Relaxed structures from a DFT study of the reaction SiCl4(g) → SiCl3* + Cl* (dissociative adsorption; the two halves go to the two atoms of one dimer) at whichever two nearby dimer atoms give the lowest path (bare Si and bare Si) on clean Si(001)-2×1

They can include metastable forms and reference structures, such as a clean host or a free molecule. Learned potentials proposed many of the starting structures, and made any amorphous part.

A slab (Cl4H32Si113), relaxed in r2SCAN+rVV10 with the first 64 atoms held:
149
Lattice="15.3748 0 0 0 15.3748 0 0 0 27.5" pbc="T T F"
H 1.922 0.789 6
H 5.766 0.789 6
H 9.609 0.789 6
H 13.453 0.789 6
H 1.922 3.055 6
H 5.766 3.055 6
H 9.609 3.055 6
H 13.453 3.055 6
H 1.922 4.633 6
H 5.766 4.633 6
H 9.609 4.633 6
H 13.453 4.633 6
H 1.922 6.899 6
H 5.766 6.899 6
H 9.609 6.899 6
H 13.453 6.899 6
H 1.922 8.476 6
H 5.766 8.476 6
H 9.609 8.476 6
H 13.453 8.476 6
H 1.922 10.742 6
H 5.766 10.742 6
H 9.609 10.742 6
H 13.453 10.742 6
H 1.922 12.32 6
H 5.766 12.32 6
H 9.609 12.32 6
H 13.453 12.32 6
H 1.922 14.586 6
H 5.766 14.586 6
H 9.609 14.586 6
H 13.453 14.586 6
Si 1.922 1.922 6.968
Si 5.766 1.922 6.968
Si 9.609 1.922 6.968
Si 13.453 1.922 6.968
Si 1.922 5.766 6.968
Si 5.766 5.766 6.968
Si 9.609 5.766 6.968
Si 13.453 5.766 6.968
Si 1.922 9.609 6.968
Si 5.766 9.609 6.968
Si 9.609 9.609 6.968
Si 13.453 9.609 6.968
Si 1.922 13.453 6.968
Si 5.766 13.453 6.968
Si 9.609 13.453 6.968
Si 13.453 13.453 6.968
Si 0 1.922 8.327
Si 3.844 1.922 8.327
Si 7.687 1.922 8.327
Si 11.531 1.922 8.327
Si 0 5.766 8.327
Si 3.844 5.766 8.327
Si 7.687 5.766 8.327
Si 11.531 5.766 8.327
Si 0 9.609 8.327
Si 3.844 9.609 8.327
Si 7.687 9.609 8.327
Si 11.531 9.609 8.327
Si 0 13.453 8.327
Si 3.844 13.453 8.327
Si 7.687 13.453 8.327
Si 11.531 13.453 8.327
Si 3.86 0 9.686
Si 7.621 0 9.682
Si 11.546 0 9.685
Si 15.31 0 9.682
Si 3.909 3.844 9.683
Si 7.672 3.844 9.686
Si 11.596 3.844 9.683
Si 15.359 3.843 9.684
Si 3.86 7.687 9.685
Si 7.623 7.688 9.682
Si 11.548 7.686 9.684
Si 15.31 7.687 9.68
Si 3.908 11.531 9.683
Si 7.672 11.531 9.686
Si 11.596 11.531 9.682
Si 15.36 11.532 9.684
Si 1.89 0.001 10.941
Si 1.953 3.844 10.94
Si 9.642 3.843 10.942
Si 1.889 7.689 10.937
Si 9.579 7.684 10.938
Si 1.953 11.533 10.941
Si 9.642 11.529 10.94
Si 9.576 15.373 10.941
Si 5.736 0 11.144
Si 13.423 0.002 11.141
Si 5.795 3.845 11.143
Si 13.484 3.844 11.142
Si 5.737 7.689 11.142
Si 13.424 7.686 11.14
Si 5.795 11.531 11.143
Si 13.483 11.532 11.141
Si 1.923 1.923 12.268
Si 9.609 1.92 12.268
Si 1.919 5.767 12.263
Si 9.61 5.765 12.27
Si 1.921 9.611 12.264
Si 9.612 9.604 12.263
Si 1.92 13.455 12.269
Si 9.608 13.45 12.269
Si 13.457 9.608 12.547
Si 13.45 13.455 12.549
Si 5.765 1.923 12.552
Si 13.454 1.922 12.552
Si 5.767 5.768 12.55
Si 13.46 5.766 12.55
Si 5.767 9.609 12.553
Si 5.764 13.452 12.552
Si 0.109 1.818 13.805
Si 7.793 1.812 13.805
Si 3.738 2.036 13.806
Si 11.424 2.028 13.804
Si 3.732 5.666 13.789
Si 11.431 5.656 13.8
Si 0.112 5.88 13.807
Si 7.794 5.872 13.807
Si 0.108 9.493 13.802
Si 7.8 9.497 13.798
Si 3.733 9.719 13.795
Si 11.43 9.719 13.798
Si 3.735 13.349 13.806
Si 11.423 13.345 13.805
Si 0.102 13.566 13.801
Si 7.792 13.556 13.806
Si 2.853 0.006 14.539
Si 10.538 -0.001 14.539
Si 0.995 3.85 14.537
Si 8.678 3.842 14.537
Si 2.857 7.694 14.547
Si 10.554 7.688 14.528
Si 0.977 11.53 14.522
Si 8.682 11.526 14.534
Si 3.192 11.53 15.25
Si 0.63 0.002 15.262
Si 10.902 3.844 15.261
Si 3.221 3.857 15.26
Si 0.625 7.69 15.284
Si 8.333 7.689 15.258
Si 10.905 11.529 15.264
Si 8.313 15.371 15.265
Cl 4.856 7.449 17.046
Cl 6.307 10.444 17.161
Si 5.408 8.996 18.255
Cl 3.762 9.746 19.143
Cl 6.702 8.296 19.633

A slab (Cl4H32Si113), relaxed in r2SCAN+rVV10 with the first 64 atoms held:
149
Lattice="15.3748 0 0 0 15.3748 0 0 0 27.5" pbc="T T F"
H 1.922 0.789 6
H 5.766 0.789 6
H 9.609 0.789 6
H 13.453 0.789 6
H 1.922 3.055 6
H 5.766 3.055 6
H 9.609 3.055 6
H 13.453 3.055 6
H 1.922 4.633 6
H 5.766 4.633 6
H 9.609 4.633 6
H 13.453 4.633 6
H 1.922 6.899 6
H 5.766 6.899 6
H 9.609 6.899 6
H 13.453 6.899 6
H 1.922 8.476 6
H 5.766 8.476 6
H 9.609 8.476 6
H 13.453 8.476 6
H 1.922 10.742 6
H 5.766 10.742 6
H 9.609 10.742 6
H 13.453 10.742 6
H 1.922 12.32 6
H 5.766 12.32 6
H 9.609 12.32 6
H 13.453 12.32 6
H 1.922 14.586 6
H 5.766 14.586 6
H 9.609 14.586 6
H 13.453 14.586 6
Si 1.922 1.922 6.968
Si 5.766 1.922 6.968
Si 9.609 1.922 6.968
Si 13.453 1.922 6.968
Si 1.922 5.766 6.968
Si 5.766 5.766 6.968
Si 9.609 5.766 6.968
Si 13.453 5.766 6.968
Si 1.922 9.609 6.968
Si 5.766 9.609 6.968
Si 9.609 9.609 6.968
Si 13.453 9.609 6.968
Si 1.922 13.453 6.968
Si 5.766 13.453 6.968
Si 9.609 13.453 6.968
Si 13.453 13.453 6.968
Si 0 1.922 8.327
Si 3.844 1.922 8.327
Si 7.687 1.922 8.327
Si 11.531 1.922 8.327
Si 0 5.766 8.327
Si 3.844 5.766 8.327
Si 7.687 5.766 8.327
Si 11.531 5.766 8.327
Si 0 9.609 8.327
Si 3.844 9.609 8.327
Si 7.687 9.609 8.327
Si 11.531 9.609 8.327
Si 0 13.453 8.327
Si 3.844 13.453 8.327
Si 7.687 13.453 8.327
Si 11.531 13.453 8.327
Si 3.858 0 9.684
Si 7.624 0.001 9.681
Si 11.548 0 9.687
Si 15.308 0 9.684
Si 3.908 3.844 9.681
Si 7.672 3.843 9.683
Si 11.596 3.844 9.684
Si 15.358 3.843 9.687
Si 3.859 7.686 9.683
Si 7.623 7.688 9.679
Si 11.548 7.688 9.686
Si 15.31 7.688 9.683
Si 3.908 11.531 9.681
Si 7.674 11.532 9.684
Si 11.596 11.531 9.685
Si 15.358 11.531 9.687
Si 9.578 0.001 10.94
Si 1.954 3.843 10.941
Si 9.64 3.843 10.94
Si 1.89 7.683 10.939
Si 9.576 7.69 10.937
Si 1.954 11.529 10.94
Si 9.641 11.532 10.943
Si 1.889 15.372 10.941
Si 5.736 0.001 11.137
Si 13.424 0 11.148
Si 5.796 3.844 11.138
Si 13.482 3.843 11.147
Si 5.737 7.686 11.136
Si 13.425 7.689 11.146
Si 5.796 11.531 11.137
Si 13.482 11.532 11.147
Si 1.924 1.92 12.267
Si 9.61 1.923 12.269
Si 1.924 5.764 12.27
Si 9.605 5.766 12.261
Si 1.925 9.605 12.264
Si 9.607 9.61 12.268
Si 1.921 13.45 12.269
Si 9.605 13.455 12.269
Si 5.767 1.923 12.545
Si 5.771 5.766 12.545
Si 5.77 9.607 12.543
Si 5.763 13.454 12.542
Si 13.453 1.922 12.56
Si 13.453 5.767 12.555
Si 13.454 9.61 12.559
Si 13.452 13.453 12.56
Si 0.113 1.811 13.807
Si 7.791 1.817 13.8
Si 3.742 2.03 13.8
Si 11.421 2.035 13.812
Si 3.747 5.656 13.799
Si 11.413 5.667 13.79
Si 0.109 5.869 13.809
Si 7.795 5.881 13.803
Si 0.115 9.5 13.803
Si 7.79 9.493 13.803
Si 3.746 9.717 13.795
Si 11.418 9.719 13.801
Si 3.741 13.343 13.799
Si 11.418 13.353 13.808
Si 0.11 13.555 13.811
Si 7.784 13.566 13.798
Si 2.866 -0.002 14.538
Si 10.525 0.007 14.541
Si 1 3.841 14.539
Si 8.67 3.849 14.535
Si 2.871 7.687 14.53
Si 1.006 11.526 14.539
Si 8.655 11.531 14.524
Si 10.537 7.694 14.552
Si 10.871 11.534 15.249
Si 8.298 0.002 15.263
Si 3.226 3.844 15.261
Si 10.893 3.858 15.259
Si 0.65 7.687 15.257
Si 8.302 7.688 15.284
Si 3.234 11.527 15.262
Si 0.643 15.371 15.265
Cl 12.526 7.4 17.043
Cl 13.958 10.404 17.163
Si 13.057 8.954 18.252
Cl 11.396 9.696 19.119
Cl 14.34 8.263 19.646

A slab (Cl4H32Si113), relaxed in r2SCAN+rVV10 with the first 64 atoms held:
149
Lattice="15.3748 0 0 0 15.3748 0 0 0 27.5" pbc="T T F"
H 1.922 0.789 6
H 5.766 0.789 6
H 9.609 0.789 6
H 13.453 0.789 6
H 1.922 3.055 6
H 5.766 3.055 6
H 9.609 3.055 6
H 13.453 3.055 6
H 1.922 4.633 6
H 5.766 4.633 6
H 9.609 4.633 6
H 13.453 4.633 6
H 1.922 6.899 6
H 5.766 6.899 6
H 9.609 6.899 6
H 13.453 6.899 6
H 1.922 8.476 6
H 5.766 8.476 6
H 9.609 8.476 6
H 13.453 8.476 6
H 1.922 10.742 6
H 5.766 10.742 6
H 9.609 10.742 6
H 13.453 10.742 6
H 1.922 12.32 6
H 5.766 12.32 6
H 9.609 12.32 6
H 13.453 12.32 6
H 1.922 14.586 6
H 5.766 14.586 6
H 9.609 14.586 6
H 13.453 14.586 6
Si 1.922 1.922 6.968
Si 5.766 1.922 6.968
Si 9.609 1.922 6.968
Si 13.453 1.922 6.968
Si 1.922 5.766 6.968
Si 5.766 5.766 6.968
Si 9.609 5.766 6.968
Si 13.453 5.766 6.968
Si 1.922 9.609 6.968
Si 5.766 9.609 6.968
Si 9.609 9.609 6.968
Si 13.453 9.609 6.968
Si 1.922 13.453 6.968
Si 5.766 13.453 6.968
Si 9.609 13.453 6.968
Si 13.453 13.453 6.968
Si 0 1.922 8.327
Si 3.844 1.922 8.327
Si 7.687 1.922 8.327
Si 11.531 1.922 8.327
Si 0 5.766 8.327
Si 3.844 5.766 8.327
Si 7.687 5.766 8.327
Si 11.531 5.766 8.327
Si 0 9.609 8.327
Si 3.844 9.609 8.327
Si 7.687 9.609 8.327
Si 11.531 9.609 8.327
Si 0 13.453 8.327
Si 3.844 13.453 8.327
Si 7.687 13.453 8.327
Si 11.531 13.453 8.327
Si 3.861 0 9.685
Si 7.624 0 9.682
Si 11.548 0 9.685
Si 15.311 0 9.682
Si 3.909 3.844 9.682
Si 7.671 3.843 9.684
Si 11.595 3.844 9.683
Si 15.358 3.844 9.686
Si 3.86 7.687 9.686
Si 7.622 7.687 9.681
Si 11.546 7.687 9.685
Si 15.31 7.687 9.681
Si 3.909 11.531 9.682
Si 7.671 11.532 9.684
Si 11.595 11.531 9.683
Si 15.358 11.531 9.686
Si 1.891 0 10.941
Si 9.579 0 10.94
Si 1.954 3.844 10.941
Si 9.639 3.843 10.94
Si 1.889 7.687 10.94
Si 9.575 7.687 10.938
Si 1.954 11.531 10.941
Si 9.64 11.532 10.94
Si 5.738 0 11.142
Si 13.425 0 11.143
Si 5.795 3.845 11.141
Si 13.482 3.843 11.143
Si 5.737 7.687 11.142
Si 13.424 7.687 11.141
Si 5.795 11.53 11.141
Si 13.482 11.532 11.143
Si 1.924 1.922 12.267
Si 9.61 1.921 12.266
Si 1.921 5.766 12.268
Si 9.608 5.764 12.263
Si 1.921 9.609 12.268
Si 9.608 9.611 12.263
Si 1.924 13.453 12.268
Si 9.61 13.454 12.267
Si 5.769 1.923 12.549
Si 5.769 13.451 12.549
Si 13.454 1.921 12.553
Si 5.77 5.766 12.551
Si 13.452 5.767 12.55
Si 5.77 9.608 12.551
Si 13.452 9.608 12.551
Si 13.453 13.454 12.553
Si 0.109 1.813 13.804
Si 7.796 1.818 13.802
Si 3.741 2.031 13.802
Si 11.424 2.03 13.804
Si 3.739 5.66 13.802
Si 11.416 5.663 13.79
Si 0.105 5.872 13.804
Si 7.798 5.878 13.805
Si 0.105 9.501 13.804
Si 7.799 9.496 13.805
Si 3.739 9.716 13.802
Si 11.416 9.713 13.79
Si 3.742 13.345 13.802
Si 11.424 13.347 13.805
Si 0.109 13.559 13.804
Si 7.796 13.556 13.803
Si 2.863 0 14.537
Si 10.534 0.001 14.537
Si 0.993 3.843 14.537
Si 8.682 3.849 14.536
Si 2.854 7.688 14.538
Si 0.993 11.53 14.537
Si 8.682 11.525 14.536
Si 10.557 7.688 14.582
Si 0.64 -0.001 15.26
Si 8.31 0 15.26
Si 3.217 3.845 15.261
Si 10.907 3.851 15.257
Si 0.629 7.687 15.264
Si 8.3 7.687 15.284
Si 3.217 11.53 15.261
Si 10.907 11.525 15.257
Cl 12.155 7.691 17.086
Cl 9.734 6.028 18.603
Cl 9.729 9.35 18.599
Si 10.866 7.691 18.682
Cl 11.982 7.695 20.362

A slab (Cl4H32Si113), relaxed in r2SCAN+rVV10 with the first 64 atoms held:
149
Lattice="15.3748 0 0 0 15.3748 0 0 0 27.5" pbc="T T F"
H 1.922 0.789 6
H 5.766 0.789 6
H 9.609 0.789 6
H 13.453 0.789 6
H 1.922 3.055 6
H 5.766 3.055 6
H 9.609 3.055 6
H 13.453 3.055 6
H 1.922 4.633 6
H 5.766 4.633 6
H 9.609 4.633 6
H 13.453 4.633 6
H 1.922 6.899 6
H 5.766 6.899 6
H 9.609 6.899 6
H 13.453 6.899 6
H 1.922 8.476 6
H 5.766 8.476 6
H 9.609 8.476 6
H 13.453 8.476 6
H 1.922 10.742 6
H 5.766 10.742 6
H 9.609 10.742 6
H 13.453 10.742 6
H 1.922 12.32 6
H 5.766 12.32 6
H 9.609 12.32 6
H 13.453 12.32 6
H 1.922 14.586 6
H 5.766 14.586 6
H 9.609 14.586 6
H 13.453 14.586 6
Si 1.922 1.922 6.968
Si 5.766 1.922 6.968
Si 9.609 1.922 6.968
Si 13.453 1.922 6.968
Si 1.922 5.766 6.968
Si 5.766 5.766 6.968
Si 9.609 5.766 6.968
Si 13.453 5.766 6.968
Si 1.922 9.609 6.968
Si 5.766 9.609 6.968
Si 9.609 9.609 6.968
Si 13.453 9.609 6.968
Si 1.922 13.453 6.968
Si 5.766 13.453 6.968
Si 9.609 13.453 6.968
Si 13.453 13.453 6.968
Si 0 1.922 8.327
Si 3.844 1.922 8.327
Si 7.687 1.922 8.327
Si 11.531 1.922 8.327
Si 0 5.766 8.327
Si 3.844 5.766 8.327
Si 7.687 5.766 8.327
Si 11.531 5.766 8.327
Si 0 9.609 8.327
Si 3.844 9.609 8.327
Si 7.687 9.609 8.327
Si 11.531 9.609 8.327
Si 0 13.453 8.327
Si 3.844 13.453 8.327
Si 7.687 13.453 8.327
Si 11.531 13.453 8.327
Si 3.862 0 9.688
Si 7.624 0 9.684
Si 11.545 0 9.689
Si 15.311 0 9.683
Si 3.903 3.842 9.679
Si 7.672 3.843 9.686
Si 11.592 3.844 9.686
Si 15.356 3.843 9.684
Si 3.857 7.687 9.684
Si 7.629 7.687 9.678
Si 11.559 7.687 9.679
Si 15.312 7.687 9.681
Si 3.903 11.533 9.679
Si 7.672 11.532 9.686
Si 11.591 11.53 9.687
Si 15.356 11.532 9.684
Si 1.891 0.001 10.942
Si 9.575 -0.001 10.948
Si 1.95 3.842 10.939
Si 1.889 7.687 10.942
Si 9.589 7.688 10.925
Si 1.95 11.534 10.939
Si 9.636 3.844 10.951
Si 9.636 11.53 10.952
Si 5.741 0 11.149
Si 13.425 -0.001 11.144
Si 5.789 3.834 11.133
Si 13.482 3.844 11.142
Si 5.741 7.687 11.132
Si 13.432 7.688 11.144
Si 5.789 11.541 11.133
Si 13.481 11.531 11.143
Si 1.924 1.922 12.268
Si 9.612 1.921 12.281
Si 1.92 5.763 12.267
Si 9.645 5.776 12.254
Si 1.921 9.613 12.265
Si 9.645 9.598 12.255
Si 1.925 13.453 12.268
Si 9.611 13.453 12.282
Si 5.744 5.759 12.528
Si 5.743 9.615 12.528
Si 5.769 1.923 12.56
Si 13.457 1.921 12.552
Si 13.456 5.763 12.551
Si 13.455 9.612 12.553
Si 5.769 13.452 12.559
Si 13.456 13.453 12.553
Si 7.789 5.784 13.738
Si 7.788 9.59 13.739
Si 0.111 1.816 13.806
Si 7.797 1.809 13.823
Si 3.737 2.032 13.807
Si 11.432 2.024 13.811
Si 3.731 5.657 13.8
Si 11.42 5.696 13.79
Si 0.108 5.872 13.806
Si 0.109 9.5 13.804
Si 3.731 9.719 13.8
Si 11.419 9.681 13.791
Si 3.738 13.344 13.807
Si 11.431 13.349 13.814
Si 0.111 13.557 13.804
Si 7.795 13.566 13.824
Si 2.856 0 14.542
Si 0.996 3.845 14.541
Si 2.855 7.688 14.534
Si 0.997 11.527 14.54
Si 10.547 0 14.554
Si 8.734 3.812 14.556
Si 8.73 11.563 14.556
Si 8.481 7.687 14.935
Si 10.891 7.687 14.939
Si 10.95 3.862 15.248
Si 0.632 -0.001 15.26
Si 8.32 0 15.279
Si 3.222 3.847 15.268
Si 0.632 7.687 15.267
Si 3.223 11.529 15.269
Si 10.944 11.512 15.251
Cl 5.502 7.681 16.931
Cl 11.593 7.686 16.893
Si 7.559 7.674 17.059
Cl 8.108 5.994 18.083
Cl 8.116 9.33 18.116

A slab (Cl4H32Si113), relaxed in r2SCAN+rVV10 with the first 64 atoms held:
149
Lattice="15.3748 0 0 0 15.3748 0 0 0 27.5" pbc="T T F"
H 1.922 0.789 6
H 5.766 0.789 6
H 9.609 0.789 6
H 13.453 0.789 6
H 1.922 3.055 6
H 5.766 3.055 6
H 9.609 3.055 6
H 13.453 3.055 6
H 1.922 4.633 6
H 5.766 4.633 6
H 9.609 4.633 6
H 13.453 4.633 6
H 1.922 6.899 6
H 5.766 6.899 6
H 9.609 6.899 6
H 13.453 6.899 6
H 1.922 8.476 6
H 5.766 8.476 6
H 9.609 8.476 6
H 13.453 8.476 6
H 1.922 10.742 6
H 5.766 10.742 6
H 9.609 10.742 6
H 13.453 10.742 6
H 1.922 12.32 6
H 5.766 12.32 6
H 9.609 12.32 6
H 13.453 12.32 6
H 1.922 14.586 6
H 5.766 14.586 6
H 9.609 14.586 6
H 13.453 14.586 6
Si 1.922 1.922 6.968
Si 5.766 1.922 6.968
Si 9.609 1.922 6.968
Si 13.453 1.922 6.968
Si 1.922 5.766 6.968
Si 5.766 5.766 6.968
Si 9.609 5.766 6.968
Si 13.453 5.766 6.968
Si 1.922 9.609 6.968
Si 5.766 9.609 6.968
Si 9.609 9.609 6.968
Si 13.453 9.609 6.968
Si 1.922 13.453 6.968
Si 5.766 13.453 6.968
Si 9.609 13.453 6.968
Si 13.453 13.453 6.968
Si 0 1.922 8.327
Si 3.844 1.922 8.327
Si 7.687 1.922 8.327
Si 11.531 1.922 8.327
Si 0 5.766 8.327
Si 3.844 5.766 8.327
Si 7.687 5.766 8.327
Si 11.531 5.766 8.327
Si 0 9.609 8.327
Si 3.844 9.609 8.327
Si 7.687 9.609 8.327
Si 11.531 9.609 8.327
Si 0 13.453 8.327
Si 3.844 13.453 8.327
Si 7.687 13.453 8.327
Si 11.531 13.453 8.327
Si 3.862 0 9.689
Si 7.623 0 9.684
Si 11.545 0 9.688
Si 15.311 0 9.683
Si 3.903 3.841 9.679
Si 7.672 3.843 9.686
Si 11.591 3.844 9.686
Si 15.357 3.842 9.684
Si 3.857 7.687 9.684
Si 7.628 7.687 9.678
Si 11.559 7.687 9.679
Si 15.313 7.687 9.681
Si 3.903 11.533 9.679
Si 7.672 11.532 9.686
Si 11.591 11.531 9.687
Si 15.357 11.532 9.684
Si 1.891 0 10.943
Si 9.574 0 10.947
Si 1.951 3.843 10.939
Si 1.89 7.687 10.943
Si 9.589 7.687 10.925
Si 1.95 11.533 10.939
Si 9.636 3.845 10.952
Si 9.636 11.53 10.952
Si 5.74 0 11.15
Si 13.425 0 11.143
Si 5.789 3.833 11.133
Si 13.482 3.844 11.143
Si 5.741 7.687 11.132
Si 13.432 7.687 11.144
Si 5.789 11.541 11.133
Si 13.482 11.53 11.143
Si 1.923 1.923 12.268
Si 9.612 1.921 12.28
Si 1.921 5.762 12.267
Si 9.644 5.776 12.255
Si 1.921 9.613 12.266
Si 9.645 9.598 12.254
Si 1.923 13.452 12.269
Si 9.612 13.454 12.281
Si 5.743 5.759 12.528
Si 5.742 9.616 12.528
Si 5.768 1.923 12.561
Si 13.456 1.921 12.551
Si 13.456 5.763 12.551
Si 13.456 9.612 12.552
Si 5.768 13.451 12.561
Si 13.456 13.453 12.551
Si 7.787 5.784 13.739
Si 7.787 9.59 13.738
Si 0.11 1.817 13.805
Si 7.797 1.808 13.822
Si 3.736 2.032 13.807
Si 11.432 2.026 13.812
Si 3.731 5.656 13.801
Si 11.42 5.695 13.79
Si 0.109 5.873 13.806
Si 0.109 9.5 13.806
Si 3.73 9.72 13.801
Si 11.42 9.679 13.79
Si 3.736 13.343 13.808
Si 11.432 13.35 13.812
Si 0.109 13.556 13.805
Si 7.796 13.566 13.823
Si 2.851 0 14.536
Si 0.996 3.846 14.542
Si 2.855 7.688 14.534
Si 0.996 11.527 14.542
Si 10.548 0 14.555
Si 8.732 3.812 14.556
Si 8.731 11.563 14.556
Si 8.48 7.688 14.935
Si 10.889 7.687 14.94
Si 10.947 3.862 15.248
Si 10.947 11.513 15.249
Si 0.63 -0.001 15.259
Si 8.321 0 15.279
Si 3.221 3.847 15.271
Si 0.632 7.686 15.268
Si 3.222 11.528 15.272
Cl 5.501 7.708 16.93
Cl 11.592 7.687 16.893
Si 7.558 7.69 17.059
Cl 8.098 6.016 18.096
Cl 8.124 9.352 18.101

A slab (Cl4H32Si113), relaxed in r2SCAN+rVV10 with the first 64 atoms held:
149
Lattice="15.3748 0 0 0 15.3748 0 0 0 27.5" pbc="T T F"
H 1.922 0.789 6
H 5.766 0.789 6
H 9.609 0.789 6
H 13.453 0.789 6
H 1.922 3.055 6
H 5.766 3.055 6
H 9.609 3.055 6
H 13.453 3.055 6
H 1.922 4.633 6
H 5.766 4.633 6
H 9.609 4.633 6
H 13.453 4.633 6
H 1.922 6.899 6
H 5.766 6.899 6
H 9.609 6.899 6
H 13.453 6.899 6
H 1.922 8.476 6
H 5.766 8.476 6
H 9.609 8.476 6
H 13.453 8.476 6
H 1.922 10.742 6
H 5.766 10.742 6
H 9.609 10.742 6
H 13.453 10.742 6
H 1.922 12.32 6
H 5.766 12.32 6
H 9.609 12.32 6
H 13.453 12.32 6
H 1.922 14.586 6
H 5.766 14.586 6
H 9.609 14.586 6
H 13.453 14.586 6
Si 1.922 1.922 6.968
Si 5.766 1.922 6.968
Si 9.609 1.922 6.968
Si 13.453 1.922 6.968
Si 1.922 5.766 6.968
Si 5.766 5.766 6.968
Si 9.609 5.766 6.968
Si 13.453 5.766 6.968
Si 1.922 9.609 6.968
Si 5.766 9.609 6.968
Si 9.609 9.609 6.968
Si 13.453 9.609 6.968
Si 1.922 13.453 6.968
Si 5.766 13.453 6.968
Si 9.609 13.453 6.968
Si 13.453 13.453 6.968
Si 0 1.922 8.327
Si 3.844 1.922 8.327
Si 7.687 1.922 8.327
Si 11.531 1.922 8.327
Si 0 5.766 8.327
Si 3.844 5.766 8.327
Si 7.687 5.766 8.327
Si 11.531 5.766 8.327
Si 0 9.609 8.327
Si 3.844 9.609 8.327
Si 7.687 9.609 8.327
Si 11.531 9.609 8.327
Si 0 13.453 8.327
Si 3.844 13.453 8.327
Si 7.687 13.453 8.327
Si 11.531 13.453 8.327
Si 3.86 0 9.687
Si 7.62 0 9.679
Si 11.546 0 9.686
Si 15.312 0 9.68
Si 3.901 3.84 9.676
Si 7.675 3.843 9.685
Si 11.589 3.845 9.689
Si 15.352 3.844 9.688
Si 3.858 7.687 9.685
Si 7.633 7.687 9.679
Si 11.563 7.687 9.679
Si 15.314 7.687 9.686
Si 3.901 11.534 9.676
Si 7.675 11.532 9.685
Si 11.589 11.53 9.689
Si 15.352 11.53 9.688
Si 1.89 0 10.942
Si 9.572 0 10.936
Si 1.949 3.844 10.938
Si 1.893 7.687 10.947
Si 9.596 7.687 10.925
Si 1.949 11.532 10.937
Si 9.636 3.849 10.959
Si 9.636 11.526 10.959
Si 5.738 0 11.145
Si 13.427 0 11.139
Si 5.789 3.829 11.124
Si 5.743 7.687 11.13
Si 5.789 11.545 11.124
Si 13.476 3.851 11.152
Si 13.432 7.687 11.151
Si 13.476 11.524 11.152
Si 1.924 1.923 12.266
Si 9.604 1.916 12.271
Si 1.926 5.762 12.27
Si 9.651 5.784 12.263
Si 1.926 9.614 12.269
Si 9.651 9.591 12.263
Si 1.924 13.451 12.266
Si 9.605 13.459 12.273
Si 13.459 1.919 12.549
Si 5.749 5.75 12.516
Si 5.749 9.625 12.517
Si 13.46 13.455 12.549
Si 5.767 1.921 12.554
Si 13.448 5.771 12.571
Si 13.448 9.604 12.572
Si 5.767 13.453 12.554
Si 7.787 5.779 13.73
Si 7.787 9.594 13.73
Si 0.111 1.814 13.805
Si 7.793 1.801 13.817
Si 3.737 2.03 13.803
Si 11.429 2.011 13.795
Si 3.747 5.641 13.796
Si 11.409 5.711 13.823
Si 0.113 5.868 13.808
Si 0.113 9.506 13.808
Si 3.746 9.735 13.796
Si 11.409 9.664 13.823
Si 3.738 13.345 13.804
Si 11.43 13.364 13.796
Si 0.111 13.559 13.806
Si 7.792 13.574 13.817
Si 2.856 0 14.538
Si 10.532 0 14.55
Si 0.999 3.84 14.543
Si 8.727 3.802 14.541
Si 2.898 7.688 14.507
Si 1 11.533 14.543
Si 8.727 11.572 14.541
Si 8.413 7.687 14.956
Si 10.82 7.687 14.997
Si 10.937 3.839 15.224
Si 0.694 7.687 15.229
Si 10.936 11.535 15.225
Si 0.633 -0.001 15.262
Si 8.305 0 15.285
Si 3.226 3.84 15.272
Si 3.226 11.535 15.272
Cl 7.51 7.685 16.826
Si 11.355 7.689 17.271
Cl 13.385 7.695 17.528
Cl 10.611 6.035 18.216
Cl 10.6 9.337 18.216
